Relaxed structures: R-3m MgB9N(0001) on P63/mmc MoS2(0001)

1 cell of MgB9N(0001) on 3 of MoS2(0001), with [11-20] along [1-100]; the film is strained by +0.4% and +0.4% in the plane and −0.1% along its normal. The learned potential PET-MAD placed the film on the substrate, for up to three pairs of terminations. DFT then relaxed up to 6 Å on each side of the interface, with the rest of the substrate held and the rest of the film rigid, and the same atoms of each slab alone.

The interface (54 B, 6 Mg, 12 Mo, 6 N and 24 S atoms), relaxed in r2SCAN+rVV10:
102
Lattice="0 5.4989 0 -4.7622 -2.7494 0 0 0 56" pbc="T T F"
S -3.176 -1.832 7.036
S -1.589 0.918 7.036
S -0.001 3.667 7.036
Mo -1.59 -0.916 8.591
Mo -3.177 1.833 8.591
Mo -0.002 1.833 8.591
S -3.177 -1.831 10.147
S -1.589 0.918 10.147
S -0.002 3.668 10.147
S -1.587 -0.916 13.197
S -3.175 1.833 13.197
S 0 1.833 13.197
Mo -3.175 -1.833 14.753
Mo -1.587 0.916 14.753
Mo 0 3.666 14.753
S -1.587 -0.916 16.308
S -3.175 1.833 16.308
S 0 1.833 16.308
S -3.175 -1.833 19.398
S -1.587 0.916 19.398
S 0 3.666 19.398
Mo -1.587 -0.916 20.954
Mo -3.175 1.833 20.954
Mo 0 1.833 20.954
S -3.175 -1.833 22.509
S -1.587 0.916 22.509
S 0 3.666 22.509
S -1.593 -0.888 25.535
S -3.155 1.802 25.544
S -0.04 1.813 25.539
Mo -3.182 -1.835 27.056
Mo -0.015 3.659 27.058
Mo -1.589 0.904 27.153
S -4.649 -0.841 28.701
S -3.313 1.889 28.698
S -1.587 4.433 28.699
B -4.399 -0.028 30.492
B -4.132 1.703 30.489
B -1.002 3.819 30.495
Mg -1.59 0.913 30.576
B -3.747 -0.966 31.771
B -3.651 2.736 31.771
B -2.142 3.717 31.771
N -1.593 0.912 32.579
B -2.357 -0.37 32.844
B -0.1 0.891 32.844
B -2.321 2.215 32.844
B -4.032 -0.382 33.467
B -4.014 2.196 33.467
B -1.494 3.672 33.466
N -0.006 3.661 33.81
B -4.2 -1.843 34.503
B -2.674 -0.951 34.503
B -2.666 2.779 34.503
B -2.088 0.034 35.747
B -0.585 0.922 35.746
B -2.105 1.779 35.747
Mg -0.008 3.659 35.893
Mg -3.182 3.659 37.043
B -1.083 0.04 37.188
B -2.6 0.905 37.19
B -1.095 1.787 37.191
B -3.743 0.908 38.441
B -0.521 2.774 38.441
B -0.514 4.55 38.44
N -3.18 3.66 39.131
B -3.928 -0.552 39.47
B -3.92 2.37 39.47
B -1.692 3.666 39.469
B -0.845 -0.374 40.113
B -3.08 0.906 40.113
B -0.854 2.203 40.113
N -1.593 0.912 40.452
B -4.259 0.021 41.142
B -4.251 1.798 41.142
B -1.03 3.667 41.142
B -3.692 -0.971 42.393
B -3.676 2.784 42.393
B -2.172 3.672 42.392
Mg -1.595 0.91 42.54
Mg -0.007 3.659 43.69
B -4.188 -1.844 43.836
B -2.683 -0.963 43.837
B -2.671 2.79 43.834
B -2.104 0.028 45.079
B -0.57 0.91 45.079
B -2.101 1.797 45.079
N -0.003 3.66 45.783
B -3.277 0.913 46.13
B -0.748 2.372 46.13
B -0.749 4.948 46.129
B -4.674 -1.839 46.739
B -2.432 -0.543 46.74
B -2.431 2.366 46.744
N -3.179 3.66 47.008
B -1.089 0.039 47.828
B -2.602 0.912 47.831
B -1.086 1.785 47.83
B -3.834 0.909 48.973
B -0.468 2.851 48.968
B -0.467 4.464 48.955
Mg -3.21 -1.806 49.069

The strained slab of R-3m MgB9N(0001) alone (54 B, 6 Mg and 6 N atoms), relaxed in r2SCAN+rVV10:
66
Lattice="0 5.4989 0 -4.7622 -2.7494 0 0 0 32" pbc="T T F"
Mg -1.745 0.664 6.7
B -4.271 1.791 6.69
B -4.2 0.215 6.891
B -0.907 3.812 6.891
B -3.716 -0.955 7.964
B -3.7 2.778 7.966
B -2.162 3.646 7.964
N -1.606 0.905 8.746
B -2.345 -0.376 9.046
B -0.117 0.913 9.027
B -2.346 2.198 9.027
B -4.043 -0.381 9.665
B -4.034 2.203 9.656
B -1.502 3.648 9.665
N -0.016 3.66 9.995
B -4.215 -1.84 10.695
B -2.679 -0.959 10.698
B -2.685 2.769 10.695
B -2.1 0.032 11.942
B -0.596 0.92 11.941
B -2.116 1.777 11.942
Mg -0.019 3.657 12.089
Mg -3.193 -1.841 13.239
B -1.094 0.038 13.383
B -2.611 0.903 13.385
B -1.106 1.785 13.386
B -3.754 0.906 14.636
B -0.532 2.772 14.636
B -0.526 4.548 14.635
N -3.191 -1.84 15.326
B -3.939 -0.554 15.665
B -3.931 2.368 15.665
B -1.703 3.664 15.665
B -0.856 -0.376 16.308
B -3.092 0.905 16.308
B -0.865 2.201 16.308
N -1.604 0.91 16.647
B -4.27 0.019 17.337
B -4.263 1.796 17.337
B -1.041 3.665 17.337
B -3.703 -0.973 18.588
B -3.687 2.782 18.588
B -2.183 3.67 18.587
Mg -1.606 0.908 18.735
Mg -0.018 3.657 19.885
B -4.199 -1.846 20.031
B -2.694 -0.965 20.032
B -2.682 2.788 20.029
B -2.115 0.026 21.274
B -0.581 0.908 21.274
B -2.112 1.795 21.274
N -0.014 3.658 21.978
B -3.288 0.911 22.325
B -0.759 2.37 22.326
B -0.76 4.946 22.325
B -4.685 -1.841 22.934
B -2.443 -0.545 22.936
B -2.442 2.364 22.939
N -3.19 -1.84 23.203
B -1.1 0.037 24.023
B -2.613 0.91 24.026
B -1.097 1.783 24.025
B -3.845 0.907 25.168
B -0.479 2.849 25.164
B -0.478 4.462 25.151
Mg -3.222 -1.808 25.264
